Relaxed point defects in MnNi3Ge2 (P21/m)

Each is one defect in a periodic cell, named by the atoms that it adds and removes. Nearby atoms may have rearranged, and its site needn't be the most stable one. Unless it was free, the lattice is the bulk crystal's, which may come from another functional.

One Mn vacancy (Ge32Mn15Ni48, net moment 3.6 μB), relaxed in r2SCAN:
95
Lattice="0.0764 -7.3684 7.0636 0.0764 7.3684 7.0636 -11.4365 0 13.9115" pbc="T T T"
Ge -1.497 0.811 4.199
Ni -3.061 -0.915 4.742
Mn -0.163 -4.547 5.649
Mn -0.163 -0.915 5.662
Mn -0.183 2.749 5.708
Ge -4.187 0.921 6.025
Ni -1.903 -2.773 6.55
Ni -1.929 0.911 6.551
Ni -3.712 -0.928 7.387
Ni -3.717 2.765 7.378
Ge -1.389 -4.627 7.929
Ge -1.462 -0.922 7.932
Ge -1.475 2.744 7.938
Ge -1.358 6.491 8.143
Mn -5.5 0.923 8.268
Ni -2.577 -2.774 9.22
Ni -2.588 0.919 9.24
Ni -2.609 4.596 9.181
Ge -4.139 -4.594 9.68
Ge -4.124 -0.925 9.685
Ge -4.137 2.763 9.684
Ni -0.758 -4.632 10.135
Ni -6.493 -0.919 10.057
Ni -0.726 -0.922 10.132
Ni -0.732 2.789 10.132
Ni -4.853 -2.76 10.923
Ni -4.845 0.921 10.923
Ni -4.868 4.617 10.904
Ge -1.413 4.731 11.245
Ge -7.219 0.918 11.296
Ge -1.458 -2.779 11.361
Ge -1.443 0.934 11.362
Ni -8.807 -0.911 11.696
Ni -2.965 -4.645 11.792
Ni -2.966 -0.918 11.809
Ni -2.948 2.801 11.787
Mn -5.871 -4.593 12.709
Mn -5.86 -0.915 12.726
Mn -5.871 2.764 12.71
Mn -0.107 -0.948 12.765
Ge -9.966 0.925 13.039
Ge -4.064 -2.748 13.095
Ge -4.054 0.926 13.098
Ge -4.091 4.598 13.082
Ni -7.676 -2.749 13.581
Ni -7.695 0.919 13.58
Ni -1.81 -2.703 13.694
Ni -1.796 0.879 13.678
Ni -9.484 -0.937 14.339
Ni -9.452 2.797 14.303
Ni -3.59 2.773 14.449
Ni -3.548 -0.911 14.472
Ge -7.2 -4.58 14.956
Ge -7.228 -0.908 14.954
Ge -7.208 2.743 14.953
Ni -11.239 0.918 15.16
Mn -5.408 -2.738 15.315
Mn -5.404 0.915 15.313
Mn -5.418 4.599 15.32
Ni -8.345 -2.712 16.235
Ni -2.54 0.958 16.247
Ni -8.311 4.589 16.229
Ni -8.336 0.897 16.262
Ge -9.857 -4.615 16.625
Ge -10.08 -0.876 16.58
Ge -9.918 2.742 16.563
Ge -4.031 -0.913 16.745
Ni -6.424 -4.598 17.128
Ni -6.414 -0.915 17.111
Ni -6.423 2.762 17.122
Ni -10.576 -2.759 17.827
Ni -10.595 0.957 17.843
Ni -10.598 4.584 17.836
Ni -4.795 0.919 17.97
Ge -7.177 -2.749 18.34
Ge -7.166 0.917 18.353
Ge -7.153 4.614 18.35
Ni -8.78 -0.907 18.637
Ni -8.725 2.779 18.703
Ni -8.714 -4.625 18.756
Mn -5.797 -0.927 19.768
Ge -9.816 -2.729 20.002
Ge -9.814 0.917 20.001
Ge -9.843 4.594 20.023
Ni -7.578 -2.774 20.644
Ni -7.576 0.933 20.652
Ni -9.349 -0.906 21.388
Ni -9.361 2.75 21.383
Ge -7.115 -0.926 22.009
Mn -11.132 -2.728 22.251
Mn -11.131 0.919 22.265
Mn -11.151 4.555 22.268
Ni -8.218 0.92 23.305
Ge -9.788 -0.921 23.693
Ni -10.512 0.921 24.949

One Ni vacancy (Ge32Mn16Ni47), relaxed in r2SCAN:
95
Lattice="0.0764 -7.3684 7.0636 0.0764 7.3684 7.0636 -11.4365 0 13.9115" pbc="T T T"
Ni -0.8 -0.914 3.096
Ge -1.544 0.921 4.329
Ni -3.071 -0.933 4.765
Mn -0.137 -4.601 5.735
Mn -0.163 -0.906 5.735
Mn -0.163 2.748 5.735
Ge -4.19 0.921 6.039
Ni -1.932 -2.762 6.621
Ni -1.944 0.921 6.628
Ni -3.711 -0.925 7.398
Ni -3.711 2.767 7.398
Ge -1.454 -4.605 7.973
Ge -1.462 -0.918 7.984
Ge -1.462 2.76 7.984
Mn -5.5 0.921 8.276
Ni -2.574 -2.759 9.265
Ni -2.575 0.921 9.277
Ni -2.574 4.601 9.265
Ge -4.12 -4.597 9.703
Ge -4.132 -0.915 9.689
Ge -4.132 2.757 9.689
Ni -6.504 -0.922 10.065
Ni -0.723 -4.612 10.159
Ni -0.696 -0.922 10.16
Ni -0.696 2.764 10.16
Ni -4.84 -2.742 10.932
Ni -4.863 0.921 10.927
Ni -4.84 4.584 10.932
Ge -7.233 0.921 11.292
Ge -1.428 -2.764 11.389
Ge -1.416 0.921 11.389
Ge -1.428 4.606 11.389
Ni -8.776 -0.925 11.705
Ni -2.995 -4.594 11.829
Ni -2.979 -0.916 11.814
Ni -2.979 2.758 11.814
Mn -5.875 -4.615 12.711
Mn -5.888 -0.912 12.73
Mn -5.888 2.754 12.73
Mn -0.061 -0.925 12.799
Ge -9.882 0.921 13.015
Ge -4.109 -2.75 13.113
Ge -4.105 0.921 13.104
Ge -4.109 4.592 13.113
Ni -7.651 -2.749 13.604
Ni -7.643 0.921 13.605
Ni -1.856 -2.764 13.685
Ni -1.853 0.921 13.678
Ni -9.446 -0.961 14.331
Ni -9.446 2.803 14.331
Ni -3.631 -0.913 14.471
Ni -3.631 2.755 14.471
Ge -7.191 -4.602 14.951
Ge -7.231 -0.885 15
Ge -1.377 -0.921 15.037
Ge -7.231 2.727 15
Mn -11.207 0.921 15.238
Mn -5.43 -2.748 15.345
Mn -5.43 4.591 15.345
Mn -5.42 0.921 15.358
Ni -8.3 -2.728 16.255
Ni -2.508 0.921 16.318
Ni -8.3 4.571 16.255
Ge -9.84 -4.598 16.643
Ge -9.834 -0.871 16.622
Ge -9.834 2.713 16.622
Ge -4.044 -0.929 16.767
Ni -6.427 -4.604 17.129
Ni -6.389 -0.947 17.15
Ni -6.389 2.789 17.15
Ni -10.578 -2.739 17.844
Ni -10.578 4.581 17.844
Ni -10.611 0.921 17.864
Ni -4.794 0.921 17.985
Ge -7.191 0.921 18.267
Ge -7.141 -2.766 18.374
Ge -7.141 4.608 18.374
Ni -8.692 -0.903 18.723
Ni -8.692 2.745 18.723
Ni -8.699 -4.601 18.769
Mn -5.799 -0.912 19.774
Ge -9.822 -2.735 20.021
Ge -9.809 0.921 20.027
Ge -9.822 4.577 20.021
Ni -7.557 0.921 20.625
Ni -7.575 -2.777 20.668
Ni -9.35 -0.915 21.402
Ni -9.35 2.757 21.402
Ge -7.115 -0.925 22.015
Mn -11.127 -2.759 22.285
Mn -11.118 0.921 22.289
Mn -11.127 4.602 22.285
Ni -8.218 0.921 23.295
Ge -9.764 -0.928 23.707
Ni -10.479 0.921 24.945

One Ge vacancy (Ge31Mn16Ni48, net moment 1.3 μB), relaxed in r2SCAN:
95
Lattice="0.0764 -7.3684 7.0636 0.0764 7.3684 7.0636 -11.4365 0 13.9115" pbc="T T T"
Ni -0.729 -0.92 3.144
Ge -1.398 0.921 4.373
Ni -3.057 -0.891 4.689
Mn -0.18 -4.616 5.779
Mn -0.004 -0.825 5.78
Mn -0.004 2.667 5.78
Ge -4.17 0.921 5.993
Ni -1.903 0.921 6.639
Ni -1.931 -2.767 6.665
Ni -3.697 -0.904 7.37
Ni -3.697 2.746 7.37
Ge -1.482 -4.616 8.043
Ge -1.444 -0.915 7.998
Ge -1.444 2.757 7.998
Mn -5.508 0.921 8.235
Ni -2.584 -2.767 9.319
Ni -2.583 0.921 9.291
Ni -2.584 4.609 9.319
Ni -2.543 -6.447 9.37
Ge -4.169 -4.628 9.667
Ge -4.152 -0.922 9.664
Ge -4.152 2.764 9.664
Ni -6.535 -0.919 10.004
Ni -0.653 -4.607 10.208
Ni -0.714 -0.926 10.187
Ni -0.714 2.768 10.187
Ni -4.881 -2.775 10.888
Ni -4.873 0.921 10.896
Ni -4.881 4.617 10.888
Ge -7.232 0.921 11.258
Ge -1.42 -2.778 11.435
Ge -1.443 0.921 11.416
Ge -1.42 4.62 11.435
Ni -8.789 -0.909 11.701
Ni -2.98 -4.636 11.753
Ni -3.004 -0.934 11.785
Ni -3.004 2.776 11.785
Mn -5.923 -4.634 12.688
Mn -5.862 -0.927 12.672
Mn -5.862 2.769 12.672
Mn -0.104 -0.911 12.843
Ge -9.916 0.921 13.003
Ge -4.098 -2.795 13.063
Ge -4.097 0.921 13.078
Ge -4.098 4.637 13.063
Ni -7.656 0.921 13.547
Ni -7.654 -2.765 13.569
Ni -1.854 -2.759 13.728
Ni -1.867 0.921 13.729
Ni -9.43 -0.9 14.391
Ni -3.645 -0.939 14.438
Ni -9.43 2.742 14.391
Ni -3.645 2.782 14.438
Ge -7.271 -4.671 14.879
Ge -7.175 -0.924 14.915
Ge -7.175 2.766 14.915
Ge -1.406 -0.91 15.107
Mn -5.446 -2.796 15.302
Mn -11.184 0.921 15.298
Mn -5.426 0.921 15.309
Mn -5.446 4.638 15.302
Ni -8.286 -2.757 16.219
Ni -8.318 0.921 16.153
Ni -8.286 4.599 16.219
Ge -9.856 -4.598 16.636
Ge -9.813 -0.924 16.707
Ge -4.093 -0.899 16.731
Ge -9.813 2.766 16.707
Ni -6.458 -4.607 17.067
Ni -6.477 -0.89 17.119
Ni -6.477 2.732 17.119
Ni -10.566 -2.782 17.905
Ni -10.566 4.624 17.905
Ni -10.383 0.921 18.039
Ni -4.894 0.921 17.986
Ge -7.16 -2.769 18.332
Ge -7.16 4.611 18.332
Ge -7.341 0.921 18.364
Ni -8.712 -4.617 18.765
Ni -8.728 -0.986 18.865
Ni -8.728 2.828 18.865
Mn -5.846 -0.893 19.752
Ge -9.833 -2.808 20.095
Ge -9.833 4.65 20.095
Ni -7.578 -2.761 20.632
Ni -7.987 0.921 20.568
Ni -9.465 -0.905 21.382
Ni -9.465 2.747 21.382
Ge -7.194 -0.855 21.942
Mn -11.038 0.921 22.212
Mn -11.14 -2.78 22.332
Mn -11.14 4.623 22.332
Ni -8.265 0.921 23.279
Ge -9.779 -0.928 23.699
Ni -10.509 0.921 24.94
